Relaxed point defects in CaTi5O11 (Pnma)

Each is one defect in a periodic cell, named by the atoms that it adds and removes. Nearby atoms may have rearranged, and its site needn't be the most stable one. Unless it was free, the lattice is the bulk crystal's, which may come from another functional.

O in place of one Ti atom (Ca12O133Ti59, charge +1, atomic moments summing to 0.9 μB), loosely relaxed in r2SCAN:
204
Lattice="0 0 11.3016 12.0466 0 0 0 17.7914 0" pbc="T T T"
O 5.056 0.789 0.005
Ti 3.269 1.348 -0.001
O 1.275 1.365 0.001
O 3.497 3.132 0.002
O 6.575 3.164 0.014
O 11.137 4.424 0.001
Ca 1.456 4.453 0.001
Ti 6.873 7.532 0.006
Ti 3.265 7.662 0.02
O 8.969 7.95 0
Ti 5.155 10.205 0.038
O 0.891 13.346 0.013
Ti 7.115 13.327 0.026
O 5.444 14.608 0.015
O 8.527 14.665 0.014
O 10.761 16.435 0.009
O 3.113 16.813 0.007
O 5.107 8.086 0.076
Ti 0.89 13.525 1.842
O 11.085 0.796 1.882
O 2.889 0.973 1.884
Ti 9.27 1.346 1.882
Ti 0.827 1.376 1.883
O 7.292 1.355 1.881
O 9.497 3.131 1.885
O 0.562 3.168 1.883
O 5.101 4.453 1.884
Ca 7.47 4.503 1.872
O 0.573 5.727 1.886
O 9.608 5.826 1.882
Ti 0.868 7.484 1.884
O 7.385 7.503 1.881
Ti 9.379 7.598 1.882
O 2.87 7.732 1.883
O 11.189 8.239 1.883
O 1.018 9.882 1.887
O 9.155 9.891 1.881
Ti 11.104 10.346 1.882
O 4.955 10.405 1.882
O 2.231 10.53 1.878
O 2.226 11.842 1.887
O 11.398 12.124 1.883
Ca 4.554 13.281 1.889
O 6.9 13.295 1.878
O 2.515 14.611 1.886
O 11.429 14.645 1.882
Ti 2.747 16.413 1.883
O 4.723 16.421 1.883
Ti 11.206 16.522 1.881
O 9.132 16.849 1.881
O 0.952 16.987 1.882
Ti 10.937 4.417 1.957
O 6.576 3.164 3.746
Ti 4.874 4.507 3.737
Ti 3.266 7.66 3.744
O 5.108 8.086 3.689
Ti 5.157 10.205 3.723
O 5.444 14.608 3.748
O 8.524 14.667 3.749
O 5.055 0.789 3.766
O 8.91 0.967 3.765
Ti 3.268 1.348 3.768
O 1.274 1.365 3.767
Ti 6.818 1.37 3.768
O 3.496 3.132 3.763
O 11.136 4.422 3.759
Ca 1.455 4.452 3.798
O 6.573 5.729 3.764
O 3.525 5.815 3.828
Ti 6.874 7.531 3.757
O 1.271 7.584 3.774
O 8.969 7.948 3.762
O 6.987 9.661 3.802
Ti 8.741 10.217 3.804
O 10.765 10.3 3.773
O 8.516 12.003 3.795
O 5.488 12.052 3.78
O 0.894 13.34 3.759
Ti 7.115 13.327 3.799
Ca 10.554 13.318 3.82
Ti 5.199 16.409 3.767
Ti 8.757 16.449 3.768
O 10.76 16.435 3.752
O 3.112 16.813 3.76
O 6.968 16.986 3.762
O 3.238 9.745 3.881
O 11.084 0.793 5.646
O 2.895 0.961 5.648
O 7.288 1.375 5.648
Ca 7.476 4.449 5.633
O 0.553 5.728 5.632
O 9.53 5.768 5.629
O 7.32 7.509 5.641
O 11.1 8.104 5.649
Ti 2.791 10.193 5.644
O 2.525 12.002 5.62
Ti 1.135 13.301 5.607
O 6.922 13.345 5.642
O 11.479 14.624 5.636
O 2.52 14.664 5.639
Ti 2.742 16.444 5.647
O 4.739 16.417 5.646
Ti 11.231 16.413 5.648
O 9.139 16.819 5.645
O 0.95 16.99 5.645
Ti 9.294 1.335 5.65
Ti 0.806 1.366 5.653
O 9.52 3.112 5.662
O 0.557 3.162 5.667
O 5.124 4.413 5.652
Ti 10.94 4.442 5.725
Ti 0.822 7.525 5.656
Ti 9.317 7.549 5.652
O 2.899 7.907 5.67
O 0.968 9.689 5.668
O 9.155 9.851 5.658
O 4.799 10.33 5.676
Ti 11.257 10.258 5.657
O 11.505 12.062 5.671
Ca 4.562 13.337 5.676
O 5.06 0.79 7.537
O 8.912 0.953 7.533
O 1.273 1.338 7.535
Ti 3.262 1.324 7.534
Ti 6.825 1.352 7.533
O 3.492 3.11 7.534
O 6.569 3.158 7.533
Ti 4.902 4.432 7.494
O 11.129 4.462 7.532
O 6.58 5.72 7.53
O 3.525 5.768 7.534
O 1.281 7.497 7.535
Ti 6.856 7.517 7.532
Ti 3.287 7.561 7.535
O 8.942 7.909 7.532
O 5.094 8.1 7.534
O 7.012 9.669 7.532
O 3.173 9.82 7.534
Ti 8.786 10.235 7.532
O 10.778 10.243 7.532
Ti 5.243 10.254 7.532
O 8.56 12.019 7.534
O 5.525 12.078 7.53
O 0.936 13.356 7.533
Ca 10.616 13.363 7.52
O 5.453 14.624 7.534
O 8.534 14.669 7.53
Ti 5.203 16.413 7.533
Ti 8.767 16.449 7.532
O 10.764 16.417 7.532
O 3.119 16.82 7.533
O 6.973 16.991 7.53
Ca 1.445 4.474 7.551
Ti 7.13 13.318 7.566
O 11.083 0.791 9.419
O 2.895 0.96 9.421
Ti 9.294 1.334 9.416
Ti 0.806 1.366 9.415
O 7.288 1.374 9.416
O 9.52 3.112 9.411
O 0.557 3.161 9.406
O 5.126 4.415 9.415
Ca 7.476 4.451 9.412
O 0.554 5.727 9.443
O 9.53 5.769 9.439
Ti 0.822 7.525 9.412
O 7.321 7.508 9.423
Ti 9.317 7.55 9.412
O 2.898 7.905 9.397
O 11.101 8.104 9.41
O 0.969 9.69 9.403
O 9.155 9.849 9.406
Ti 2.791 10.202 9.422
O 4.8 10.332 9.388
Ti 11.258 10.258 9.409
O 2.524 12.007 9.44
O 11.505 12.062 9.39
Ti 1.13 13.31 9.361
Ca 4.562 13.339 9.406
O 6.923 13.346 9.418
O 11.483 14.622 9.425
O 2.52 14.667 9.427
Ti 2.743 16.447 9.421
O 4.74 16.418 9.422
Ti 11.232 16.414 9.417
O 9.139 16.818 9.42
O 0.95 16.99 9.423
Ti 10.939 4.441 9.495
O 3.524 5.818 11.236
O 3.238 9.749 11.185
Ca 10.554 13.307 11.224
O 8.911 0.967 11.3
Ti 6.819 1.37 11.298
Ti 4.875 4.506 11.255
O 6.571 5.73 11.299
O 1.269 7.585 11.295
O 6.986 9.661 11.26
Ti 8.74 10.214 11.26
O 10.764 10.304 11.29
O 8.513 12.001 11.268
O 5.487 12.052 11.286
Ti 5.2 16.409 11.299
Ti 8.758 16.447 11.297
O 6.969 16.985 11.298

Ca in place of one O atom (Ca13O131Ti60, charge +2), loosely relaxed in r2SCAN:
204
Lattice="0 0 11.3016 12.0466 0 0 0 17.7914 0" pbc="T T T"
O 1.322 1.384 0.031
Ca 1.433 4.387 0.03
O 5.053 8.073 0.003
O 6.964 9.653 0.026
O 3.114 9.836 0.004
Ti 5.203 10.262 0.007
O 5.476 12.049 0.015
O 8.53 11.988 0.007
Ti 5.218 16.4 -0.001
Ti 8.795 16.424 -0.001
O 10.77 16.427 0.001
O 3.121 16.88 0.013
O 3.608 3.046 0.145
O 6.521 3.091 0.107
Ti 7.138 13.333 0.085
O 5.082 0.786 0.162
Ti 1.109 13.35 1.794
O 11.059 0.785 1.88
O 7.282 1.258 1.878
Ti 0.786 1.372 1.884
Ti 9.283 1.354 1.88
Ca 5.09 2.368 1.878
O 9.464 3.135 1.886
O 0.534 3.173 1.887
O 5.099 4.61 1.895
Ca 7.49 4.672 1.876
O 0.55 5.722 1.891
O 9.571 5.807 1.888
O 7.285 7.392 1.88
Ti 0.801 7.512 1.883
Ti 9.303 7.583 1.88
O 2.89 7.902 1.884
O 11.09 8.102 1.876
O 0.951 9.693 1.884
O 9.136 9.833 1.88
Ti 2.739 10.244 1.884
O 4.734 10.241 1.887
Ti 11.233 10.266 1.879
O 2.535 12.013 1.878
O 11.478 12.06 1.872
Ca 4.577 13.351 1.908
O 6.942 13.362 1.885
O 11.521 14.634 1.877
O 2.522 14.661 1.878
Ti 2.756 16.441 1.885
O 4.742 16.378 1.886
Ti 11.255 16.427 1.881
O 9.129 16.8 1.88
O 0.977 17.032 1.886
Ti 10.925 4.428 1.965
O 5.085 0.792 3.606
O 3.612 3.053 3.62
O 6.535 3.09 3.649
O 1.323 1.39 3.74
O 6.964 9.656 3.735
Ca 10.601 13.313 3.739
O 8.929 0.961 3.774
Ti 6.917 1.291 3.829
Ca 1.431 4.38 3.775
O 11.113 4.41 3.769
Ti 4.886 4.618 3.804
O 6.561 5.708 3.847
O 3.422 5.786 3.839
Ti 6.824 7.549 3.778
O 1.261 7.561 3.771
Ti 3.236 7.605 3.773
O 8.903 7.926 3.762
O 5.053 8.075 3.765
O 3.112 9.837 3.768
Ti 8.772 10.215 3.766
Ti 5.203 10.264 3.765
O 10.757 10.255 3.763
O 8.532 11.989 3.766
O 5.477 12.051 3.765
O 0.918 13.319 3.763
O 5.469 14.615 3.792
O 8.566 14.654 3.778
Ti 5.22 16.401 3.769
Ti 8.796 16.425 3.763
O 10.771 16.428 3.759
O 3.122 16.883 3.756
O 6.986 16.981 3.836
Ti 3.242 1.26 3.862
Ti 7.139 13.333 3.854
O 11.104 0.793 5.636
O 5.084 4.377 5.645
Ca 7.464 4.354 5.636
O 0.526 5.722 5.627
O 9.486 5.759 5.647
Ti 0.787 7.521 5.65
O 7.285 7.549 5.648
O 11.07 8.09 5.646
O 9.129 9.844 5.648
O 2.52 11.995 5.648
O 11.493 12.054 5.65
Ti 1.111 13.323 5.56
O 11.497 14.614 5.636
O 2.54 14.656 5.619
Ti 11.243 16.399 5.649
O 4.737 16.466 5.642
O 0.962 16.992 5.618
O 2.89 0.961 5.688
Ti 9.329 1.323 5.668
Ti 0.807 1.373 5.664
O 7.303 1.394 5.664
O 9.53 3.098 5.666
O 0.572 3.157 5.662
Ti 10.921 4.468 5.728
Ti 9.281 7.547 5.651
O 2.884 7.941 5.657
O 0.941 9.679 5.666
Ti 2.742 10.218 5.657
O 4.738 10.251 5.651
Ti 11.226 10.259 5.65
Ca 4.578 13.308 5.676
O 6.942 13.336 5.655
Ti 2.744 16.424 5.66
O 9.163 16.822 5.652
O 5.051 0.805 7.537
O 8.927 0.953 7.531
O 1.258 1.339 7.536
Ti 3.272 1.361 7.536
Ti 6.821 1.36 7.532
O 3.467 3.136 7.534
O 6.571 3.153 7.53
O 11.124 4.448 7.531
Ti 4.895 4.467 7.497
O 6.542 5.714 7.525
O 3.515 5.786 7.525
O 1.267 7.491 7.535
Ti 6.818 7.519 7.531
Ti 3.26 7.579 7.534
O 8.909 7.911 7.531
O 5.058 8.094 7.535
O 6.969 9.677 7.535
O 3.115 9.84 7.537
Ti 8.765 10.223 7.532
O 10.754 10.244 7.53
Ti 5.209 10.262 7.537
O 8.546 12.003 7.54
O 5.471 12.054 7.542
O 0.927 13.348 7.531
Ca 10.602 13.333 7.509
O 5.456 14.627 7.54
O 8.552 14.667 7.538
Ti 5.209 16.408 7.535
Ti 8.777 16.442 7.532
O 10.781 16.426 7.53
O 3.115 16.79 7.535
O 6.976 16.999 7.53
Ca 1.427 4.497 7.553
Ti 7.144 13.333 7.619
Ti 1.111 13.322 9.332
O 11.102 0.795 9.426
O 2.889 0.96 9.385
Ti 9.328 1.327 9.395
Ti 0.806 1.374 9.406
O 7.302 1.393 9.399
O 9.527 3.101 9.401
O 0.573 3.158 9.419
O 5.081 4.385 9.409
Ca 7.467 4.374 9.399
O 0.526 5.722 9.446
O 9.491 5.761 9.432
Ti 0.788 7.522 9.419
O 7.285 7.538 9.415
Ti 9.282 7.549 9.412
O 2.886 7.935 9.414
O 11.072 8.09 9.412
O 0.942 9.678 9.41
O 9.129 9.841 9.415
Ti 2.743 10.216 9.418
O 4.738 10.249 9.424
Ti 11.226 10.259 9.411
O 2.519 11.993 9.41
O 11.495 12.054 9.4
Ca 4.579 13.305 9.437
O 6.941 13.338 9.418
O 11.493 14.613 9.415
O 2.54 14.655 9.438
Ti 2.743 16.423 9.408
Ti 11.242 16.399 9.414
O 4.735 16.464 9.43
O 9.163 16.821 9.411
Ti 10.923 4.465 9.5
O 0.961 16.992 9.45
Ti 3.24 1.255 11.209
Ti 6.913 1.288 11.234
Ti 4.899 4.585 11.206
O 6.558 5.702 11.219
O 3.434 5.774 11.23
O 6.984 16.982 11.222
O 8.928 0.963 11.287
O 11.113 4.414 11.299
Ti 6.824 7.544 11.287
O 1.264 7.551 11.299
Ti 3.241 7.587 11.296
O 8.902 7.926 11.3
Ti 8.771 10.213 11.297
O 10.756 10.255 11.295
O 0.917 13.324 11.295
Ca 10.6 13.312 11.277
O 5.468 14.614 11.291
O 8.565 14.653 11.297

Ca in place of one O atom (Ca13O131Ti60, charge +4), loosely relaxed in r2SCAN:
204
Lattice="0 0 11.3016 12.0466 0 0 0 17.7914 0" pbc="T T T"
Ti 3.273 1.309 0.001
O 1.281 1.361 0.002
O 11.128 4.443 0.001
O 6.583 5.72 0.005
O 3.461 5.767 0.036
O 1.258 7.574 0.016
O 8.95 7.942 0.008
O 5.514 14.621 0.039
O 8.538 14.686 0.022
O 5.055 8.09 0.084
Ti 7.137 13.381 0.073
O 11.226 8.275 1.844
Ti 3.069 10.132 1.841
Ti 10.898 10.212 1.836
Ti 1.098 13.436 1.751
O 11.5 14.541 1.825
O 2.578 14.621 1.819
O 11.094 0.723 1.898
O 2.891 0.92 1.884
Ti 0.81 1.322 1.883
O 7.309 1.349 1.876
Ti 9.285 1.287 1.877
O 0.502 3.113 1.88
O 9.5 3.081 1.885
Ca 7.458 4.429 1.857
O 5.095 4.462 1.88
O 0.619 5.632 1.89
O 9.585 5.794 1.881
Ti 0.82 7.365 1.872
O 7.36 7.532 1.883
Ti 9.295 7.527 1.879
O 2.769 8.099 1.875
O 9.057 9.97 1.879
O 4.852 10.329 1.886
O 2.339 11.796 1.942
O 6.961 13.239 1.881
Ca 4.621 13.338 1.904
Ti 2.771 16.439 1.876
O 4.742 16.411 1.881
Ti 11.235 16.408 1.869
O 9.16 16.825 1.88
O 0.957 16.94 1.885
Ti 10.922 4.333 1.962
O 11.652 11.872 1.977
O 6.56 3.166 3.747
Ti 4.899 4.446 3.671
O 3.462 5.799 3.726
O 1.248 7.612 3.74
O 5.051 8.128 3.691
O 5.065 0.783 3.756
O 8.926 0.936 3.762
Ti 3.276 1.331 3.758
O 1.285 1.378 3.766
Ti 6.826 1.372 3.76
O 3.503 3.109 3.751
Ca 1.442 4.345 3.8
O 11.125 4.429 3.757
O 6.57 5.738 3.75
Ti 6.828 7.513 3.765
Ti 3.256 7.564 3.793
O 8.952 7.942 3.757
O 6.995 9.713 3.827
O 3.058 9.882 3.766
O 10.801 10.132 3.771
Ca 0.98 11.219 3.772
O 8.62 12.037 3.823
O 5.433 12.059 3.806
O 0.943 13.435 3.776
Ca 10.581 13.562 3.785
O 5.5 14.618 3.761
O 8.493 14.707 3.769
O 10.776 16.275 3.758
Ti 5.216 16.418 3.765
Ti 8.761 16.491 3.765
O 3.125 16.797 3.761
O 6.974 17.001 3.758
Ti 5.257 10.279 3.854
Ti 8.768 10.268 3.851
Ti 7.144 13.365 3.852
O 11.538 11.977 5.519
O 11.097 0.76 5.606
O 2.905 0.938 5.643
O 7.306 1.374 5.642
Ca 7.458 4.408 5.621
O 5.088 4.47 5.639
O 0.572 5.72 5.618
O 9.495 5.756 5.623
O 7.293 7.541 5.636
O 2.905 7.938 5.649
O 0.946 9.696 5.585
O 2.424 11.947 5.562
O 6.945 13.297 5.648
O 4.755 16.438 5.648
O 9.16 16.83 5.641
O 0.961 16.979 5.635
Ti 9.289 1.322 5.652
Ti 0.81 1.364 5.651
O 9.533 3.097 5.661
O 0.529 3.152 5.673
Ti 10.922 4.43 5.732
Ti 0.795 7.496 5.658
Ti 9.275 7.521 5.651
O 11.081 8.087 5.722
O 9.142 9.866 5.682
O 4.737 10.228 5.672
Ti 11.169 10.192 5.748
Ca 4.585 13.343 5.679
Ti 1.125 13.528 5.672
O 11.517 14.606 5.722
O 2.58 14.693 5.718
Ti 2.777 16.514 5.654
Ti 11.237 16.456 5.657
Ti 2.784 10.173 5.764
Ti 4.908 4.413 7.439
O 5.074 0.778 7.546
O 8.932 0.952 7.529
O 1.281 1.338 7.531
Ti 3.273 1.318 7.538
Ti 6.834 1.364 7.532
O 3.499 3.095 7.521
O 6.543 3.158 7.525
O 11.122 4.494 7.528
O 6.587 5.712 7.521
O 3.473 5.75 7.526
O 1.279 7.546 7.53
Ti 6.825 7.491 7.536
O 8.903 7.91 7.533
O 5.056 8.086 7.525
O 6.969 9.685 7.538
O 8.532 12.007 7.547
O 0.925 13.244 7.519
Ca 10.595 13.257 7.509
O 5.502 14.628 7.506
O 8.581 14.664 7.522
Ti 5.23 16.43 7.531
Ti 8.784 16.452 7.53
O 10.781 16.457 7.521
O 3.137 16.84 7.537
O 6.994 16.996 7.528
Ca 1.439 4.425 7.555
Ti 3.282 7.51 7.55
O 3.106 9.872 7.572
Ti 8.727 10.242 7.553
Ti 5.23 10.274 7.558
O 10.762 10.307 7.559
O 5.441 12.055 7.554
Ti 7.143 13.386 7.611
Ti 1.125 13.368 9.344
O 11.091 0.776 9.429
O 2.903 0.942 9.42
Ti 9.298 1.331 9.409
Ti 0.805 1.359 9.413
O 7.308 1.372 9.413
O 9.526 3.108 9.413
O 0.533 3.152 9.402
Ca 7.46 4.424 9.392
O 5.087 4.475 9.418
O 0.568 5.721 9.44
O 9.507 5.765 9.436
Ti 0.792 7.501 9.411
O 7.293 7.532 9.426
Ti 9.292 7.534 9.414
O 2.904 7.894 9.427
O 11.087 8.107 9.396
O 0.965 9.702 9.442
O 9.136 9.854 9.396
O 4.749 10.198 9.405
Ti 2.73 10.269 9.426
Ti 11.25 10.269 9.419
O 2.559 12.038 9.421
O 11.481 12.056 9.429
Ca 4.586 13.441 9.427
O 6.943 13.356 9.41
O 11.525 14.616 9.366
O 2.491 14.689 9.387
O 4.75 16.368 9.42
Ti 11.244 16.424 9.403
Ti 2.754 16.48 9.414
O 9.159 16.813 9.412
O 0.957 16.993 9.42
Ti 10.924 4.434 9.501
Ti 4.903 4.424 11.212
Ti 5.254 10.285 11.203
Ti 8.719 10.264 11.201
O 8.564 12.03 11.221
Ca 10.578 13.403 11.217
O 5.071 0.771 11.3
O 8.932 0.94 11.295
Ti 6.832 1.365 11.293
O 3.51 3.088 11.297
O 6.55 3.159 11.298
Ca 1.448 4.343 11.298
Ti 3.268 7.529 11.266
Ti 6.828 7.498 11.298
O 6.978 9.676 11.25
O 3.141 9.878 11.283
O 10.737 10.26 11.28
O 5.443 12.064 11.254
O 0.92 13.303 11.274
Ti 5.224 16.427 11.298
O 10.78 16.371 11.298
Ti 8.776 16.472 11.29
O 3.128 16.816 11.3
O 6.985 16.996 11.288

Ca in place of one O atom (Ca13O131Ti60, charge +3, atomic moments summing to 0.6 μB), loosely relaxed in r2SCAN:
204
Lattice="0 0 11.3016 12.0466 0 0 0 17.7914 0" pbc="T T T"
Ti 3.273 1.313 0.002
O 1.28 1.361 0.002
Ca 1.441 4.359 0.009
O 11.124 4.442 0.002
O 6.575 5.72 0.001
O 3.461 5.764 0.03
O 1.261 7.583 0.01
O 5.51 14.62 0.038
O 8.547 14.675 0.022
Ti 5.225 16.422 -0.001
O 5.05 8.094 0.06
Ti 7.142 13.365 0.077
O 11.153 8.168 1.827
Ti 2.966 10.133 1.83
Ti 11.07 10.191 1.812
Ti 1.107 13.436 1.766
O 2.592 14.635 1.828
O 11.494 14.561 1.827
O 11.094 0.737 1.898
O 2.894 0.935 1.885
Ti 0.808 1.341 1.885
O 7.306 1.349 1.877
Ti 9.287 1.297 1.878
O 0.513 3.128 1.888
O 9.509 3.085 1.887
Ca 7.459 4.433 1.858
O 5.094 4.458 1.88
O 0.595 5.664 1.888
O 9.548 5.78 1.883
Ti 0.806 7.42 1.876
O 7.327 7.531 1.881
Ti 9.289 7.535 1.879
O 2.802 8.063 1.877
O 9.118 9.871 1.876
O 4.799 10.3 1.882
Ca 4.606 13.309 1.905
O 6.954 13.252 1.882
Ti 2.773 16.444 1.878
O 4.748 16.431 1.881
Ti 11.238 16.414 1.87
O 9.158 16.823 1.881
O 0.959 16.948 1.884
Ti 10.916 4.373 1.964
O 2.379 11.863 1.952
O 11.678 11.927 1.969
Ti 4.9 4.45 3.674
O 3.471 5.799 3.733
O 5.049 8.125 3.712
O 5.063 0.789 3.763
O 8.925 0.938 3.763
Ti 3.275 1.339 3.76
O 1.283 1.365 3.767
Ti 6.825 1.372 3.761
O 3.494 3.116 3.755
O 6.564 3.166 3.751
Ca 1.438 4.383 3.794
O 11.122 4.441 3.761
O 6.564 5.736 3.756
Ti 6.825 7.517 3.762
O 1.253 7.59 3.755
Ti 3.252 7.567 3.787
O 8.938 7.93 3.761
O 6.994 9.711 3.805
O 3.057 9.878 3.773
Ti 8.791 10.249 3.787
O 10.809 10.153 3.772
Ti 5.247 10.266 3.824
Ca 0.982 11.211 3.751
O 8.614 12.025 3.782
O 5.444 12.052 3.795
Ti 7.148 13.345 3.847
O 0.945 13.454 3.778
Ca 10.585 13.547 3.775
O 5.492 14.616 3.762
O 8.498 14.7 3.769
O 10.776 16.292 3.76
Ti 5.217 16.411 3.764
Ti 8.761 16.484 3.764
O 3.126 16.799 3.764
O 6.974 16.999 3.759
O 11.554 11.984 5.526
O 11.097 0.764 5.611
O 2.903 0.941 5.646
Ti 0.811 1.367 5.65
O 7.306 1.368 5.644
Ca 7.458 4.417 5.622
O 5.088 4.46 5.641
O 0.566 5.722 5.632
O 9.498 5.761 5.638
O 7.291 7.538 5.64
O 0.943 9.696 5.593
O 2.425 11.948 5.561
O 6.949 13.294 5.646
O 4.755 16.439 5.65
O 9.158 16.827 5.642
O 0.961 16.977 5.642
Ti 9.29 1.323 5.65
O 9.531 3.099 5.657
O 0.535 3.154 5.664
Ti 10.922 4.434 5.732
Ti 0.796 7.503 5.659
Ti 9.272 7.53 5.65
O 2.905 7.942 5.654
O 11.08 8.09 5.719
O 9.137 9.861 5.664
O 4.742 10.239 5.667
Ti 11.161 10.194 5.726
Ca 4.588 13.331 5.672
Ti 1.123 13.514 5.674
O 11.507 14.607 5.72
O 2.583 14.689 5.718
Ti 2.776 16.505 5.653
Ti 11.237 16.451 5.657
Ti 2.789 10.168 5.752
Ti 4.907 4.416 7.442
O 5.075 0.779 7.547
O 8.931 0.953 7.529
O 1.28 1.344 7.532
Ti 3.273 1.317 7.538
Ti 6.835 1.364 7.532
O 3.5 3.095 7.525
O 6.549 3.158 7.527
O 11.124 4.478 7.53
O 3.473 5.75 7.525
O 6.581 5.712 7.52
O 1.28 7.544 7.532
Ti 6.822 7.495 7.535
O 8.902 7.919 7.533
O 5.055 8.086 7.526
O 6.966 9.682 7.541
Ti 8.732 10.23 7.546
O 8.53 12 7.543
O 0.924 13.265 7.523
Ca 10.597 13.253 7.513
O 5.502 14.625 7.508
O 8.578 14.661 7.523
Ti 5.229 16.427 7.531
Ti 8.783 16.449 7.531
O 10.778 16.458 7.523
O 3.137 16.84 7.537
O 6.993 16.993 7.528
Ca 1.438 4.42 7.556
Ti 3.279 7.511 7.551
O 3.114 9.87 7.568
Ti 5.226 10.272 7.558
O 10.755 10.312 7.551
O 5.445 12.056 7.555
Ti 7.144 13.373 7.611
O 11.09 0.78 9.425
O 2.901 0.943 9.42
Ti 9.296 1.333 9.411
Ti 0.805 1.362 9.415
O 7.307 1.364 9.413
O 9.521 3.11 9.416
O 0.537 3.154 9.409
Ca 7.46 4.432 9.392
O 5.088 4.469 9.418
O 0.562 5.723 9.439
O 9.51 5.768 9.429
Ti 0.794 7.506 9.414
O 7.289 7.528 9.421
Ti 9.289 7.541 9.414
O 2.904 7.898 9.425
O 11.086 8.107 9.394
O 0.964 9.7 9.413
O 9.136 9.854 9.405
O 4.745 10.207 9.413
Ti 2.731 10.266 9.421
Ti 11.247 10.267 9.41
O 2.555 12.038 9.419
O 11.491 12.057 9.426
O 6.948 13.348 9.413
Ti 1.127 13.369 9.357
Ca 4.59 13.432 9.431
O 11.513 14.616 9.373
O 2.501 14.69 9.387
O 4.751 16.373 9.419
Ti 11.241 16.422 9.406
Ti 2.756 16.481 9.416
O 9.156 16.811 9.413
O 0.957 16.992 9.42
Ti 10.923 4.438 9.501
Ti 4.903 4.426 11.214
Ti 8.743 10.239 11.245
Ti 5.245 10.275 11.229
Ca 10.587 13.371 11.238
O 5.071 0.775 11.294
O 8.93 0.942 11.296
Ti 6.832 1.365 11.294
O 3.506 3.092 11.296
O 6.555 3.159 11.295
Ti 3.263 7.528 11.273
Ti 6.823 7.501 11.299
O 8.929 7.932 11.3
O 6.979 9.684 11.267
O 3.113 9.876 11.28
O 10.767 10.262 11.274
O 8.566 12.011 11.264
O 5.446 12.058 11.266
O 0.927 13.339 11.275
O 10.779 16.388 11.298
Ti 8.777 16.462 11.293
O 3.13 16.819 11.3
O 6.987 16.993 11.29
